Relaxed point defects in CdTiB2O6 (R-3)

Each is one defect in a periodic cell, named by the atoms that it adds and removes. Nearby atoms may have rearranged, and its site needn't be the most stable one. Unless it was free, the lattice is the bulk crystal's, which may come from another functional.

One O vacancy (B26Cd13O77Ti13), relaxed in HSE06:
129
Lattice="9.5548 -2.7582 5.1132 -7.1661 -6.8956 5.1132 2.3887 -9.6539 -5.1132" pbc="T T T"
Ti -0.001 -11.026 -2.588
Ti 4.792 -11.033 -2.577
Ti 2.399 -6.889 -2.583
B 0.007 -13.781 -1.462
B 7.185 -9.657 -1.452
B 2.402 -9.645 -1.461
B 0.017 -5.508 -1.455
O -0.523 -12.513 -1.445
O 4.264 -12.517 -1.423
O 1.569 -10.734 -1.448
O 6.357 -10.747 -1.421
O -1.01 -9.811 -1.437
O 3.764 -9.819 -1.434
O 1.871 -8.38 -1.445
O 3.966 -6.613 -1.448
O 1.378 -5.68 -1.442
Cd -2.373 -12.416 -0.019
Cd 2.4 -12.374 -0.031
Cd 7.109 -12.414 0.03
Cd 0.013 -8.269 -0.018
Cd 4.789 -8.264 -0.019
Cd 2.412 -4.122 -0.024
B 2.469 -15.148 1.323
O -1.84 -16.438 1.393
B -2.362 -15.169 1.406
O 1.117 -15.067 1.385
O -3.723 -14.987 1.384
O 5.786 -14.964 1.442
O -1.516 -14.09 1.376
O 7.987 -14.073 1.388
O 3.227 -14.022 1.439
O -4.237 -12.29 1.386
O 0.545 -12.301 1.379
O 5.306 -12.266 1.428
O 10.093 -12.291 1.373
B 0.011 -11.031 1.406
B 4.77 -11.001 1.431
B 9.56 -11.027 1.403
O -1.351 -10.862 1.387
O 8.201 -10.851 1.39
O 3.413 -10.839 1.404
O -3.943 -9.931 1.393
O 0.835 -9.938 1.393
O 5.609 -9.916 1.399
O 10.397 -9.938 1.38
O -1.859 -8.154 1.388
O 2.919 -8.147 1.39
O 7.709 -8.148 1.39
B -2.387 -6.885 1.408
B 2.39 -6.883 1.405
B 7.173 -6.882 1.403
O 1.03 -6.712 1.374
O 5.819 -6.706 1.361
O -1.561 -5.795 1.38
O 3.221 -5.789 1.372
O 0.535 -4.013 1.37
O 5.344 -4.002 1.395
B 0.007 -2.751 1.403
O -1.353 -2.572 1.386
O 3.451 -2.564 1.393
O 0.845 -1.662 1.396
Ti 0.038 -13.786 2.533
Ti -2.386 -9.648 2.527
Ti 7.176 -9.636 2.544
Ti 0.022 -5.503 2.531
Ti 4.795 -13.756 2.573
Ti 2.389 -9.616 2.56
Ti 4.75 -5.548 2.557
O 3.932 -17.616 3.639
O -1.01 -12.592 3.65
B -2.373 -12.416 3.643
B -0.013 -8.277 3.639
O 4.28 -6.999 3.618
O 1.555 -5.213 3.64
O 1.385 -16.735 3.693
O 6.129 -16.716 3.693
B 4.775 -16.527 3.663
O -0.496 -15.287 3.658
O 4.241 -15.268 3.701
O 1.569 -13.487 3.686
O 6.352 -13.483 3.715
O 3.753 -12.555 3.726
B 2.394 -12.386 3.682
B 7.184 -12.394 3.677
O -2.903 -11.152 3.671
O 1.85 -11.13 3.694
O 6.653 -11.13 3.687
O -5.598 -9.357 3.681
O -0.838 -9.37 3.678
O 3.951 -9.354 3.684
O 8.742 -9.358 3.675
O 6.147 -8.453 3.696
O -3.41 -8.44 3.68
O 1.346 -8.439 3.684
B -4.77 -8.262 3.663
B 4.782 -8.264 3.658
O -5.304 -7 3.686
O -0.546 -7.012 3.651
O 9.038 -7.002 3.679
O 6.353 -5.259 3.692
O -3.218 -5.213 3.671
O -1.022 -4.298 3.674
O 3.759 -4.299 3.681
O 8.538 -4.302 3.701
B 7.182 -4.188 3.693
B 2.398 -4.137 3.657
O 6.626 -2.908 3.734
Cd 2.395 -15.154 5.098
Cd -0.008 -11.036 5.093
Cd 4.781 -11.007 5.1
Cd -7.132 -6.889 5.108
Cd -2.38 -6.877 5.077
Cd 7.167 -6.907 5.108
Cd 1.778 -6.873 5.501
B 4.788 -13.784 6.523
O 3.426 -13.61 6.511
O 0.844 -12.687 6.509
O 2.907 -10.898 6.519
B -2.355 -9.643 6.524
B 2.389 -9.632 6.539
O 5.803 -9.473 6.508
O 1.021 -9.44 6.526
O -1.521 -8.533 6.526
O 3.205 -8.537 6.514
O 5.288 -6.768 6.509
B 4.751 -5.506 6.528
Ti 2.402 -12.415 7.65
Ti 4.771 -8.256 7.634
Ti -0.05 -8.392 7.769
